Relaxed structures from a DFT study of these cases:
- bis(ethylcyclopentadienyl)ruthenium adsorbed on a full inhibitor layer of pentanenitrile (bound by BuCN → C5H8N* + ½ H2; 2.5 per nm²) on bare Ru(0001)
- the reaction Ru(EtCp)2 → C14H17Ru* + H* (by C-H scission; Ru(EtCp)2 = bis(ethylcyclopentadienyl)ruthenium) at a full inhibitor layer of pentanenitrile (bound by BuCN → C5H8N* + ½ H2; 2.5 per nm²) on bare Ru(0001)
- the reaction [C5H8N]* + Ru(EtCp)2 → EtCp* + [C5H8N]Ru(EtCp)* (Ru(EtCp)2 = bis(ethylcyclopentadienyl)ruthenium) at a full inhibitor layer of pentanenitrile (bound by BuCN → C5H8N* + ½ H2; 2.5 per nm²) on bare Ru(0001)
- bis(ethylcyclopentadienyl)ruthenium adsorbed on a full inhibitor layer of pentanenitrile (bound by BuCN → C5H8N* + ½ H2; 2.5 per nm²), less one molecule per cell, on bare Ru(0001)
- the reaction Ru(EtCp)2 → C14H17Ru* + H* (by C-H scission; Ru(EtCp)2 = bis(ethylcyclopentadienyl)ruthenium) at a full inhibitor layer of pentanenitrile (bound by BuCN → C5H8N* + ½ H2; 2.5 per nm²), less one molecule per cell, on bare Ru(0001)

They can include metastable forms and reference structures, such as a clean host or a free molecule. Learned potentials proposed many of the starting structures, and made any amorphous part.

A slab (C34H50N4Ru101), relaxed in r2SCAN+rVV10 with the first 50 atoms held:
189
Lattice="13.485 0 0 -6.7425 11.6784 0 0 0 27.5" pbc="T T F"
Ru 0 1.557 6
Ru 2.697 1.557 6
Ru 5.394 1.557 6
Ru 8.091 1.557 6
Ru 10.788 1.557 6
Ru -1.349 3.893 6
Ru 1.348 3.893 6
Ru 4.045 3.893 6
Ru 6.742 3.893 6
Ru 9.439 3.893 6
Ru -2.697 6.229 6
Ru 0 6.229 6
Ru 2.697 6.229 6
Ru 5.394 6.229 6
Ru 8.091 6.229 6
Ru -4.046 8.564 6
Ru -1.349 8.564 6
Ru 1.348 8.564 6
Ru 4.045 8.564 6
Ru 6.742 8.564 6
Ru -5.394 10.9 6
Ru -2.697 10.9 6
Ru 0 10.9 6
Ru 2.697 10.9 6
Ru 5.394 10.9 6
Ru 1.348 0.779 8.126
Ru 4.045 0.779 8.126
Ru 6.742 0.779 8.126
Ru 9.439 0.779 8.126
Ru 12.136 0.779 8.126
Ru 0 3.114 8.126
Ru 2.697 3.114 8.126
Ru 5.394 3.114 8.126
Ru 8.091 3.114 8.126
Ru 10.788 3.114 8.126
Ru -1.349 5.45 8.126
Ru 1.348 5.45 8.126
Ru 4.045 5.45 8.126
Ru 6.742 5.45 8.126
Ru 9.439 5.45 8.126
Ru -2.697 7.786 8.126
Ru 0 7.786 8.126
Ru 2.697 7.786 8.126
Ru 5.394 7.786 8.126
Ru 8.091 7.786 8.126
Ru -4.046 10.121 8.126
Ru -1.349 10.121 8.126
Ru 1.348 10.121 8.126
Ru 4.045 10.121 8.126
Ru 6.742 10.121 8.126
Ru -0.003 1.56 10.244
Ru 5.375 1.563 10.241
Ru 8.089 1.559 10.211
Ru 10.798 1.556 10.243
Ru 1.372 3.894 10.235
Ru 4.041 3.891 10.224
Ru 9.433 3.869 10.234
Ru -2.693 6.224 10.225
Ru -0.016 6.244 10.23
Ru 2.718 6.227 10.207
Ru 5.407 6.21 10.236
Ru 1.339 8.57 10.242
Ru 4.051 8.569 10.241
Ru 6.75 8.577 10.231
Ru 5.411 10.899 10.245
Ru 2.69 1.581 10.26
Ru -1.338 3.926 10.287
Ru 6.759 3.896 10.255
Ru 8.081 6.225 10.251
Ru -4.05 8.571 10.262
Ru -1.329 8.57 10.269
Ru -5.402 10.899 10.256
Ru -2.689 10.897 10.257
Ru -0.015 10.903 10.251
Ru 2.702 10.903 10.274
Ru 1.33 0.787 12.278
Ru 4.04 0.776 12.291
Ru 6.692 0.762 12.315
Ru 12.117 0.798 12.28
Ru -0.009 3.141 12.314
Ru 5.365 3.146 12.291
Ru 8.112 3.113 12.345
Ru 10.833 3.08 12.298
Ru 1.36 5.435 12.289
Ru 4.004 5.446 12.304
Ru 9.391 5.386 12.302
Ru 0.059 7.835 12.349
Ru 5.42 7.784 12.319
Ru -2.714 7.899 12.347
Ru -4.05 10.123 12.296
Ru 4.078 10.137 12.312
Ru 1.33 10.157 12.331
Ru 9.535 0.728 12.367
Ru 2.692 3.081 12.366
Ru 6.764 5.39 12.376
Ru 2.737 7.847 12.362
Ru 8.127 7.758 12.368
Ru -1.349 10.097 12.426
Ru 6.732 10.117 12.401
Ru -1.382 5.407 12.506
N 8.132 1.481 13.651
N 0.064 6.282 13.708
N -2.956 6.412 13.667
N 3.991 6.858 13.786
C 7.979 0.167 13.902
C 9.275 6.833 13.914
C 0.285 5.002 13.993
C 4.125 8.145 13.97
H 5.013 3.784 14.267
H 3.45 0.755 14.457
H 1.334 2.094 14.46
C 2.306 2.628 14.459
C 6.642 5.245 14.537
C 6.484 10.073 14.582
C -1.274 10.246 14.62
H 4.442 10.883 14.565
H 6.011 6.11 14.769
H 6.881 9.084 14.839
H 0.641 9.195 14.79
H -1.537 11.299 14.775
H 11.573 2.829 14.869
H 6.555 3.106 14.921
C 5.9 3.981 14.925
H -3.32 9.518 14.924
H -5.104 11.115 14.873
H 0.198 0.452 15.075
C 3.32 1.669 15.073
H 8.603 4.533 15.127
H 2.822 4.655 15.104
C 5.061 10.17 15.149
H 4.302 2.113 15.219
C -6.132 11.129 15.244
C 2.103 3.866 15.347
C 0.682 4.444 15.329
C 8.645 6.686 15.273
H -2.065 8.325 15.259
C 4.324 8.846 15.277
C -2.311 9.389 15.332
C 0.104 10.031 15.26
C 0.991 11.274 15.267
C 7.91 5.346 15.371
H 7.937 7.501 15.452
H -0.017 3.663 15.638
H 3.337 8.998 15.732
H 1.96 11.026 15.719
C 10.978 3.027 15.754
H 7.279 0.381 15.885
H 5.439 4.051 15.924
H 4.882 8.167 15.934
H 9.428 6.746 16.036
H 9.952 1.076 16.069
H 2.98 1.292 16.051
H 0.598 5.253 16.064
H -2.038 5.164 16.23
H 5.105 10.624 16.152
H -0.037 9.734 16.311
H -6.093 10.978 16.335
C 10.113 2.091 16.395
H 2.303 3.574 16.39
H 7.639 5.199 16.43
H -2.353 9.647 16.402
C 10.918 4.256 16.48
H 0.801 1.611 17.068
C 9.5 2.732 17.519
C 10.006 4.072 17.565
Ru 11.671 2.705 17.805
H 8.693 0.065 17.904
C 0.209 1.889 17.927
H 7.474 2.275 17.912
H 0.75 4.036 18.239
H 9.721 4.818 18.293
C 8.444 2.164 18.414
H 5.86 11.674 18.425
C 12.8 1.034 18.642
C 0.182 3.173 18.55
C 8.652 0.701 18.789
H -1.509 5.74 19.143
H 9.593 0.577 19.327
H 8.388 2.774 19.32
H 7.837 0.34 19.419
C 12.226 1.798 19.705
C -0.731 3.129 19.652
H 0.154 5.823 19.723
C -0.876 5.629 20.026
H 11.52 1.44 20.439
C -1.026 4.232 20.618
H -1.154 6.393 20.753
H -2.042 4.097 21.002
H -0.358 4.133 21.483

A slab (C34H50N4Ru101), relaxed in r2SCAN+rVV10 with the first 50 atoms held:
189
Lattice="13.485 0 0 -6.7425 11.6784 0 0 0 27.5" pbc="T T F"
Ru 0 1.557 6
Ru 2.697 1.557 6
Ru 5.394 1.557 6
Ru 8.091 1.557 6
Ru 10.788 1.557 6
Ru -1.349 3.893 6
Ru 1.348 3.893 6
Ru 4.045 3.893 6
Ru 6.742 3.893 6
Ru 9.439 3.893 6
Ru -2.697 6.229 6
Ru 0 6.229 6
Ru 2.697 6.229 6
Ru 5.394 6.229 6
Ru 8.091 6.229 6
Ru -4.046 8.564 6
Ru -1.349 8.564 6
Ru 1.348 8.564 6
Ru 4.045 8.564 6
Ru 6.742 8.564 6
Ru -5.394 10.9 6
Ru -2.697 10.9 6
Ru 0 10.9 6
Ru 2.697 10.9 6
Ru 5.394 10.9 6
Ru 1.348 0.779 8.126
Ru 4.045 0.779 8.126
Ru 6.742 0.779 8.126
Ru 9.439 0.779 8.126
Ru 12.136 0.779 8.126
Ru 0 3.114 8.126
Ru 2.697 3.114 8.126
Ru 5.394 3.114 8.126
Ru 8.091 3.114 8.126
Ru 10.788 3.114 8.126
Ru -1.349 5.45 8.126
Ru 1.348 5.45 8.126
Ru 4.045 5.45 8.126
Ru 6.742 5.45 8.126
Ru 9.439 5.45 8.126
Ru -2.697 7.786 8.126
Ru 0 7.786 8.126
Ru 2.697 7.786 8.126
Ru 5.394 7.786 8.126
Ru 8.091 7.786 8.126
Ru -4.046 10.121 8.126
Ru -1.349 10.121 8.126
Ru 1.348 10.121 8.126
Ru 4.045 10.121 8.126
Ru 6.742 10.121 8.126
Ru -0.004 1.561 10.239
Ru 5.376 1.563 10.241
Ru 8.088 1.558 10.211
Ru 10.797 1.556 10.241
Ru 1.371 3.892 10.235
Ru 4.043 3.89 10.221
Ru 9.431 3.87 10.232
Ru -2.696 6.226 10.232
Ru -0.016 6.243 10.227
Ru 2.719 6.227 10.208
Ru 5.406 6.21 10.237
Ru 8.078 6.226 10.248
Ru 1.338 8.568 10.245
Ru 4.051 8.57 10.242
Ru 6.748 8.579 10.232
Ru 5.411 10.899 10.245
Ru 2.688 1.581 10.259
Ru -1.335 3.922 10.284
Ru 6.759 3.897 10.256
Ru -4.048 8.574 10.264
Ru -1.327 8.569 10.274
Ru -5.403 10.901 10.258
Ru -2.689 10.897 10.257
Ru -0.016 10.902 10.252
Ru 2.701 10.902 10.275
Ru 1.33 0.798 12.282
Ru 4.041 0.774 12.29
Ru 6.694 0.76 12.316
Ru 12.116 0.804 12.278
Ru 5.366 3.146 12.289
Ru 8.111 3.115 12.345
Ru 10.83 3.079 12.294
Ru -0.013 3.165 12.336
Ru 1.375 5.434 12.285
Ru 4.003 5.444 12.304
Ru 9.38 5.387 12.302
Ru 0.059 7.807 12.347
Ru 5.42 7.783 12.32
Ru -4.051 10.125 12.297
Ru 4.08 10.143 12.313
Ru 1.331 10.15 12.329
Ru 9.53 0.729 12.367
Ru 2.703 3.069 12.361
Ru 6.762 5.392 12.38
Ru 2.735 7.846 12.363
Ru 8.12 7.762 12.362
Ru -2.717 7.901 12.351
Ru -1.347 10.09 12.426
Ru 6.73 10.121 12.403
Ru -1.413 5.407 12.472
N 8.128 1.486 13.653
N 0.047 6.171 13.696
N -2.962 6.409 13.674
N 3.989 6.844 13.789
C 7.986 0.172 13.903
C 9.278 6.854 13.908
C 0.272 4.874 13.956
C 4.117 8.13 13.972
H 5.039 3.775 14.286
H 3.536 0.705 14.422
H 1.377 1.986 14.431
C 2.334 2.546 14.432
C 6.646 5.261 14.544
H 4.402 10.867 14.525
C 6.46 10.085 14.583
C -1.242 10.203 14.62
H 6.003 6.12 14.766
H 6.854 9.094 14.839
H 0.704 9.194 14.75
H -1.513 11.253 14.782
H 6.586 3.125 14.949
C 5.919 3.992 14.945
H -3.28 9.469 14.949
H -5.138 11.14 14.896
C 3.371 1.611 15.044
H 11.414 2.785 14.992
H 0.155 0.459 15.122
H 2.809 4.576 15.09
C 5.027 10.174 15.128
H 4.338 2.083 15.212
H 8.613 4.577 15.152
C 0.146 10.005 15.243
C 2.102 3.774 15.324
C 0.674 4.332 15.301
C 8.638 6.731 15.265
H -2.018 8.274 15.257
C 4.306 8.843 15.273
C -2.265 9.336 15.341
C -6.166 11.136 15.268
C 0.994 11.274 15.265
C 7.912 5.388 15.379
H 7.925 7.545 15.424
H -0.02 3.547 15.615
H 3.317 8.99 15.724
H 1.959 11.069 15.747
H 7.231 0.367 15.861
C 10.86 3.105 15.869
H 5.458 4.068 15.944
H 4.871 8.177 15.938
H 3.027 1.208 16.01
H 0.585 5.147 16.028
H 9.416 6.806 16.031
H 5.047 10.651 16.119
H 9.535 1.354 16.256
H -1.845 5.169 16.257
H 0.024 9.679 16.288
H 2.306 3.478 16.365
H 7.637 5.257 16.438
H -2.29 9.586 16.413
H -6.124 10.962 16.355
C 9.856 2.343 16.54
C -2.499 4.359 16.544
H 0.733 1.868 17.32
C 9.353 3.114 17.637
C 10.064 4.359 17.634
H 7.81 0.735 17.901
Ru 11.489 2.755 17.931
H 1.291 4.378 18.034
C 0.03 1.963 18.136
H 7.295 3.159 18.124
H 5.701 11.672 18.104
H 9.912 5.164 18.34
H -0.751 5.783 18.414
C 12.576 0.968 18.55
C 8.225 2.764 18.556
C 8.057 1.273 18.817
C -0.108 3.107 18.989
C 0.75 4.334 18.981
H 8.98 0.846 19.212
C -0.008 5.638 19.201
H 0.674 6.49 19.199
H 7.254 1.09 19.533
H 8.371 3.295 19.502
C 11.852 1.489 19.665
H 1.514 4.224 19.761
C -1.144 2.804 19.931
H 11.079 0.978 20.218
H -0.536 5.637 20.157
H -1.495 3.459 20.715

A slab (C20H32N4Ru100), relaxed in r2SCAN+rVV10 with the first 50 atoms held:
156
Lattice="13.485 0 0 -6.7425 11.6784 0 0 0 25" pbc="T T F"
Ru 0 1.557 6
Ru 2.697 1.557 6
Ru 5.394 1.557 6
Ru 8.091 1.557 6
Ru 10.788 1.557 6
Ru -1.349 3.893 6
Ru 1.348 3.893 6
Ru 4.045 3.893 6
Ru 6.742 3.893 6
Ru 9.439 3.893 6
Ru -2.697 6.229 6
Ru 0 6.229 6
Ru 2.697 6.229 6
Ru 5.394 6.229 6
Ru 8.091 6.229 6
Ru -4.046 8.564 6
Ru -1.349 8.564 6
Ru 1.348 8.564 6
Ru 4.045 8.564 6
Ru 6.742 8.564 6
Ru -5.394 10.9 6
Ru -2.697 10.9 6
Ru 0 10.9 6
Ru 2.697 10.9 6
Ru 5.394 10.9 6
Ru 1.348 0.779 8.126
Ru 4.045 0.779 8.126
Ru 6.742 0.779 8.126
Ru 9.439 0.779 8.126
Ru 12.136 0.779 8.126
Ru 0 3.114 8.126
Ru 2.697 3.114 8.126
Ru 5.394 3.114 8.126
Ru 8.091 3.114 8.126
Ru 10.788 3.114 8.126
Ru -1.349 5.45 8.126
Ru 1.348 5.45 8.126
Ru 4.045 5.45 8.126
Ru 6.742 5.45 8.126
Ru 9.439 5.45 8.126
Ru -2.697 7.786 8.126
Ru 0 7.786 8.126
Ru 2.697 7.786 8.126
Ru 5.394 7.786 8.126
Ru 8.091 7.786 8.126
Ru -4.046 10.121 8.126
Ru -1.349 10.121 8.126
Ru 1.348 10.121 8.126
Ru 4.045 10.121 8.126
Ru 6.742 10.121 8.126
Ru -0.003 1.557 10.242
Ru 5.377 1.562 10.241
Ru 8.089 1.558 10.212
Ru 10.798 1.554 10.235
Ru 1.371 3.894 10.233
Ru 4.041 3.892 10.222
Ru 9.432 3.869 10.228
Ru -2.694 6.227 10.212
Ru -0.011 6.24 10.236
Ru 2.718 6.223 10.215
Ru 5.405 6.209 10.237
Ru 1.339 8.569 10.246
Ru 4.051 8.568 10.241
Ru 6.751 8.578 10.233
Ru 5.41 10.899 10.243
Ru 2.691 1.583 10.259
Ru -1.343 3.927 10.281
Ru 6.756 3.898 10.255
Ru 8.079 6.226 10.251
Ru -4.049 8.573 10.265
Ru -1.326 8.57 10.275
Ru -5.403 10.901 10.26
Ru -2.689 10.897 10.257
Ru -0.015 10.905 10.254
Ru 2.703 10.903 10.276
Ru 1.335 0.793 12.284
Ru 4.047 0.773 12.291
Ru 6.698 0.763 12.323
Ru 12.112 0.8 12.28
Ru -0.026 3.142 12.303
Ru 5.363 3.144 12.291
Ru 8.111 3.121 12.339
Ru 10.83 3.071 12.285
Ru 1.364 5.429 12.31
Ru 3.999 5.44 12.313
Ru 9.391 5.386 12.294
Ru 0.06 7.815 12.349
Ru 5.418 7.784 12.317
Ru -2.71 7.905 12.348
Ru -4.048 10.127 12.299
Ru 1.335 10.149 12.327
Ru 4.08 10.131 12.313
Ru 9.533 0.729 12.373
Ru 2.689 3.078 12.368
Ru 6.769 5.389 12.38
Ru 2.739 7.845 12.363
Ru 8.132 7.756 12.372
Ru -1.334 10.093 12.434
Ru 6.74 10.108 12.401
Ru -1.387 5.404 12.5
N -2.942 6.402 13.643
N 8.137 1.528 13.654
N 0.083 6.241 13.732
N 4.004 6.861 13.786
C 7.998 0.221 13.915
C 9.293 6.824 13.914
C 0.182 4.93 13.959
C 4.125 8.15 13.972
H 5.008 3.825 14.291
H 3.535 0.747 14.435
H 1.31 1.915 14.368
C 2.239 2.528 14.42
C 6.679 5.236 14.547
C 6.539 9.976 14.584
C -1.187 10.184 14.633
H 4.54 10.89 14.598
H 0.794 9.244 14.74
H 6.07 6.118 14.779
H 6.862 8.948 14.792
H -1.506 11.218 14.81
H 6.531 3.098 14.926
C 5.904 3.993 14.942
H -4.966 10.843 14.909
H -3.182 9.344 14.969
C 3.297 1.635 15.059
H 8.643 4.504 15.12
H 0.434 0.286 15.165
H 2.61 4.528 15.211
H -1.859 8.209 15.246
C 0.213 10.032 15.246
C 5.127 10.142 15.164
H 4.23 2.157 15.265
C 0.469 4.249 15.267
C 8.697 6.656 15.287
C 4.33 8.849 15.281
C -2.159 9.256 15.348
C -5.989 10.924 15.287
C 1.025 11.324 15.279
H -0.24 3.426 15.404
C 1.902 3.704 15.356
C 7.955 5.318 15.379
H 8.001 7.471 15.502
H 3.343 9.047 15.717
H 1.999 11.152 15.754
H 7.244 0.402 15.878
H 5.462 4.074 15.948
H 4.847 8.149 15.948
H 2.937 1.205 16.007
H 9.503 6.696 16.027
H 0.298 4.972 16.073
H 5.203 10.566 16.177
H 0.106 9.687 16.285
H 2.035 3.357 16.392
H 7.684 5.167 16.437
H -2.186 9.489 16.424
H -5.96 10.722 16.37

A slab (C34H50N4Ru101), relaxed in r2SCAN+rVV10 with the first 50 atoms held:
189
Lattice="13.485 0 0 -6.7425 11.6784 0 0 0 27.5" pbc="T T F"
Ru 0 1.557 6
Ru 2.697 1.557 6
Ru 5.394 1.557 6
Ru 8.091 1.557 6
Ru 10.788 1.557 6
Ru -1.349 3.893 6
Ru 1.348 3.893 6
Ru 4.045 3.893 6
Ru 6.742 3.893 6
Ru 9.439 3.893 6
Ru -2.697 6.229 6
Ru 0 6.229 6
Ru 2.697 6.229 6
Ru 5.394 6.229 6
Ru 8.091 6.229 6
Ru -4.046 8.564 6
Ru -1.349 8.564 6
Ru 1.348 8.564 6
Ru 4.045 8.564 6
Ru 6.742 8.564 6
Ru -5.394 10.9 6
Ru -2.697 10.9 6
Ru 0 10.9 6
Ru 2.697 10.9 6
Ru 5.394 10.9 6
Ru 1.348 0.779 8.126
Ru 4.045 0.779 8.126
Ru 6.742 0.779 8.126
Ru 9.439 0.779 8.126
Ru 12.136 0.779 8.126
Ru 0 3.114 8.126
Ru 2.697 3.114 8.126
Ru 5.394 3.114 8.126
Ru 8.091 3.114 8.126
Ru 10.788 3.114 8.126
Ru -1.349 5.45 8.126
Ru 1.348 5.45 8.126
Ru 4.045 5.45 8.126
Ru 6.742 5.45 8.126
Ru 9.439 5.45 8.126
Ru -2.697 7.786 8.126
Ru 0 7.786 8.126
Ru 2.697 7.786 8.126
Ru 5.394 7.786 8.126
Ru 8.091 7.786 8.126
Ru -4.046 10.121 8.126
Ru -1.349 10.121 8.126
Ru 1.348 10.121 8.126
Ru 4.045 10.121 8.126
Ru 6.742 10.121 8.126
Ru -0.008 1.569 10.238
Ru 5.372 1.564 10.233
Ru 8.09 1.556 10.205
Ru 1.372 3.883 10.239
Ru 4.041 3.889 10.223
Ru 6.76 3.897 10.248
Ru 9.435 3.863 10.247
Ru -2.697 6.223 10.233
Ru -0.022 6.244 10.219
Ru 2.732 6.233 10.196
Ru 5.408 6.208 10.23
Ru 8.077 6.228 10.242
Ru 1.339 8.563 10.236
Ru 4.05 8.576 10.233
Ru 6.748 8.584 10.224
Ru -5.402 10.905 10.25
Ru -0.02 10.889 10.243
Ru 2.688 1.575 10.255
Ru 10.798 1.582 10.278
Ru -1.339 3.908 10.28
Ru -4.049 8.578 10.254
Ru -1.324 8.572 10.274
Ru -2.688 10.892 10.256
Ru 2.699 10.901 10.282
Ru 5.41 10.906 10.261
Ru 1.408 5.446 12.232
Ru 6.645 0.735 12.294
Ru 1.331 0.794 12.277
Ru 4.045 0.769 12.29
Ru 12.135 0.779 12.316
Ru 5.38 3.156 12.276
Ru 9.387 5.419 12.314
Ru 4.026 5.45 12.297
Ru 0.058 7.777 12.34
Ru 5.417 7.784 12.302
Ru 8.125 7.754 12.34
Ru -2.715 7.895 12.346
Ru -4.056 10.127 12.292
Ru 1.33 10.149 12.334
Ru 4.082 10.13 12.312
Ru 9.512 0.705 12.353
Ru 2.73 3.048 12.362
Ru 8.068 3.082 12.356
Ru 0.051 3.219 12.369
Ru -1.426 5.41 12.424
Ru 6.761 5.399 12.373
Ru 2.738 7.854 12.357
Ru -1.341 10.058 12.444
Ru 6.747 10.097 12.381
Ru 10.883 3.054 12.528
H 9.462 3.843 13.332
N 8.022 1.396 13.598
N 0.029 6.05 13.653
N -2.946 6.44 13.705
N 3.995 6.872 13.773
C 7.961 0.077 13.871
C 9.295 6.898 13.9
C 0.527 4.831 13.957
C 4.122 8.161 13.96
H 5.122 3.759 14.322
H 3.604 0.6 14.383
H 1.591 1.996 14.528
C 11.12 2.351 14.532
C 2.554 2.525 14.453
C 6.665 5.307 14.542
C 6.603 9.862 14.541
C -1.185 10.053 14.648
H -0.143 2.264 14.706
H 5.982 6.138 14.75
H 6.835 8.803 14.684
H 4.66 10.891 14.696
H 0.79 9.112 14.757
H -1.514 11.082 14.837
H -4.795 10.385 14.854
H 0.843 0.065 15.048
C 3.58 1.536 14.99
H 6.694 3.173 14.956
C 5.995 4.014 14.967
H 3.234 4.504 15.031
H -3.151 9.164 15.003
H 4.593 1.926 15.056
C -1.099 2.001 15.128
C 8.636 6.831 15.248
C 5.229 10.084 15.187
C -5.788 10.67 15.221
C 1.02 11.203 15.246
C 2.454 3.791 15.309
C 1.107 4.513 15.299
H 8.616 4.676 15.259
H -1.799 8.068 15.257
C 4.367 8.831 15.277
C 0.216 9.91 15.253
H 9.091 2.016 15.443
C 7.904 5.498 15.404
H 7.926 7.651 15.373
C -2.126 9.104 15.37
C 10.159 1.89 15.521
H 3.395 9.07 15.725
H 2.01 11.035 15.678
H 0.368 3.921 15.846
H 1.206 5.465 15.835
H 7.263 0.284 15.864
H 4.851 8.092 15.928
H 3.297 1.17 15.991
H 5.557 4.075 15.977
H 9.408 6.953 16.012
H 5.374 10.434 16.217
C 12.213 1.277 16.344
H -1.548 6.091 16.323
H 0.117 9.589 16.301
H -5.79 10.512 16.314
H 2.652 3.515 16.36
H -2.144 9.33 16.447
H 7.572 5.429 16.454
C 10.808 1.167 16.583
Ru 11.407 3.226 16.708
H -0.485 0.858 16.951
C -1.775 5.379 17.103
H 9.472 5.386 17.183
H 3.128 11.067 17.262
C 10.406 4.999 17.541
C 10.17 0.361 17.673
H 8.151 2.938 17.655
H 0.242 4.698 17.811
C -0.832 4.628 17.866
H 9.241 0.843 17.991
H 7.691 4.412 18.501
C 8.067 3.397 18.643
C 10.527 4.007 18.559
H 5.191 11.16 18.583
C -1.557 3.775 18.746
C 11.076 0.094 18.87
H 7.322 2.849 19.22
H 11.461 1.022 19.291
C 9.414 3.404 19.356
H -1.12 3.089 19.456
H 9.692 2.387 19.644
H 3.794 11.235 19.651
H 9.321 3.963 20.296

A slab (C34H50N4Ru101), relaxed in r2SCAN+rVV10 with the first 50 atoms held:
189
Lattice="13.485 0 0 -6.7425 11.6784 0 0 0 27.5" pbc="T T F"
Ru 0 1.557 6
Ru 2.697 1.557 6
Ru 5.394 1.557 6
Ru 8.091 1.557 6
Ru 10.788 1.557 6
Ru -1.349 3.893 6
Ru 1.348 3.893 6
Ru 4.045 3.893 6
Ru 6.742 3.893 6
Ru 9.439 3.893 6
Ru -2.697 6.229 6
Ru 0 6.229 6
Ru 2.697 6.229 6
Ru 5.394 6.229 6
Ru 8.091 6.229 6
Ru -4.046 8.564 6
Ru -1.349 8.564 6
Ru 1.348 8.564 6
Ru 4.045 8.564 6
Ru 6.742 8.564 6
Ru -5.394 10.9 6
Ru -2.697 10.9 6
Ru 0 10.9 6
Ru 2.697 10.9 6
Ru 5.394 10.9 6
Ru 1.348 0.779 8.126
Ru 4.045 0.779 8.126
Ru 6.742 0.779 8.126
Ru 9.439 0.779 8.126
Ru 12.136 0.779 8.126
Ru 0 3.114 8.126
Ru 2.697 3.114 8.126
Ru 5.394 3.114 8.126
Ru 8.091 3.114 8.126
Ru 10.788 3.114 8.126
Ru -1.349 5.45 8.126
Ru 1.348 5.45 8.126
Ru 4.045 5.45 8.126
Ru 6.742 5.45 8.126
Ru 9.439 5.45 8.126
Ru -2.697 7.786 8.126
Ru 0 7.786 8.126
Ru 2.697 7.786 8.126
Ru 5.394 7.786 8.126
Ru 8.091 7.786 8.126
Ru -4.046 10.121 8.126
Ru -1.349 10.121 8.126
Ru 1.348 10.121 8.126
Ru 4.045 10.121 8.126
Ru 6.742 10.121 8.126
Ru -0.002 1.551 10.242
Ru 5.37 1.562 10.239
Ru 8.092 1.554 10.202
Ru 4.034 3.895 10.25
Ru 9.433 3.865 10.244
Ru -2.683 6.214 10.227
Ru -0.027 6.247 10.241
Ru 2.705 6.226 10.219
Ru 5.409 6.21 10.232
Ru 8.083 6.228 10.241
Ru -4.047 8.575 10.247
Ru 1.339 8.563 10.229
Ru 4.052 8.567 10.23
Ru 6.755 8.577 10.214
Ru -5.395 10.899 10.243
Ru -0.017 10.895 10.247
Ru 2.694 1.575 10.263
Ru 10.795 1.575 10.263
Ru -1.349 3.919 10.276
Ru 1.372 3.883 10.25
Ru 6.76 3.898 10.25
Ru -1.327 8.58 10.266
Ru -2.684 10.898 10.258
Ru 2.705 10.899 10.276
Ru 5.405 10.901 10.252
Ru 6.662 0.747 12.304
Ru 1.339 0.772 12.278
Ru 4.049 0.779 12.296
Ru 12.125 0.763 12.293
Ru 0.021 3.088 12.28
Ru 8.078 3.077 12.348
Ru 5.391 3.155 12.284
Ru 1.379 5.419 12.298
Ru 9.408 5.425 12.31
Ru 4.052 5.482 12.31
Ru 5.456 7.782 12.299
Ru 8.129 7.756 12.335
Ru -2.71 7.891 12.337
Ru -4.035 10.125 12.285
Ru 4.083 10.101 12.325
Ru 1.334 10.165 12.339
Ru 9.536 0.702 12.355
Ru 2.727 3.088 12.395
Ru 6.772 5.399 12.366
Ru -1.355 5.451 12.442
Ru 0.07 7.842 12.354
Ru 2.745 7.846 12.355
Ru -1.336 10.074 12.448
Ru 6.764 10.11 12.355
Ru 10.883 3.091 12.456
H 9.461 3.862 13.303
N 8.07 1.402 13.608
N -2.917 6.434 13.7
N 0.119 6.295 13.762
N 4.02 7.034 13.784
C 7.978 0.086 13.886
C 9.319 6.892 13.888
C 4.219 8.336 13.925
C 1.044 5.488 14.191
H 5.228 3.652 14.301
H 3.467 0.796 14.482
C 11.252 2.614 14.474
C 6.696 5.271 14.53
C 6.748 10.03 14.516
C 2.669 2.83 14.57
H -0.022 2.932 14.579
H 0.914 0.33 14.73
H 1.658 2.44 14.71
H 5.976 6.068 14.75
H 7.064 9.008 14.738
C -1.211 10.121 14.655
H -4.673 10.667 14.744
H 0.743 9.15 14.83
H 4.834 11.066 14.759
H -1.544 11.152 14.83
H 6.835 3.138 14.918
C 6.097 3.943 14.94
C -0.91 2.488 15.022
H -3.19 9.24 14.975
C 3.576 1.718 15.091
H 4.634 1.966 15.12
H 3.604 4.742 15.086
C -5.677 10.969 15.063
C 8.639 6.837 15.226
H -1.845 8.14 15.235
C 5.396 10.229 15.199
H 8.653 4.685 15.265
H 7.908 7.642 15.32
C 4.514 8.982 15.254
C 0.175 9.971 15.294
C 1.009 11.246 15.274
H 9.332 1.958 15.426
C 2.776 4.111 15.413
C 7.927 5.496 15.395
C -2.17 9.176 15.357
C 10.409 2.007 15.476
C 1.52 4.982 15.482
H 3.558 9.218 15.737
H 1.986 11.071 15.739
H 7.251 0.352 15.858
H 0.681 4.43 15.932
H 5.003 8.215 15.87
H 5.658 3.969 15.951
H 9.391 6.989 16.006
H 3.285 1.407 16.109
H 1.698 5.85 16.132
C -0.919 1.696 16.217
H 5.581 10.52 16.242
H -5.671 10.995 16.166
H 0.046 9.68 16.348
H 7.586 5.435 16.442
H -1.786 6.419 16.382
H -2.202 9.39 16.437
C 11.197 1.378 16.501
H 3.006 3.822 16.452
Ru -1.975 3.494 16.667
H -0.055 1.387 16.787
C -1.914 5.656 17.136
H 3.672 11.192 17.133
H 9.35 5.41 17.272
C 10.674 0.481 17.581
H 8.356 2.781 17.649
C 10.331 5.117 17.591
C -0.871 4.989 17.844
H 0.184 5.195 17.778
H 9.732 0.888 17.959
H 5.808 11.413 18.375
H 7.733 4.173 18.53
C 8.226 3.206 18.648
C 10.59 4.109 18.565
C 11.648 0.24 18.726
C -1.472 4.027 18.708
H 11.956 1.18 19.185
H 7.553 2.561 19.216
H -0.942 3.368 19.381
C 9.569 3.353 19.355
H 4.454 11.291 19.496
H 9.972 2.369 19.611
H 9.419 3.869 20.311
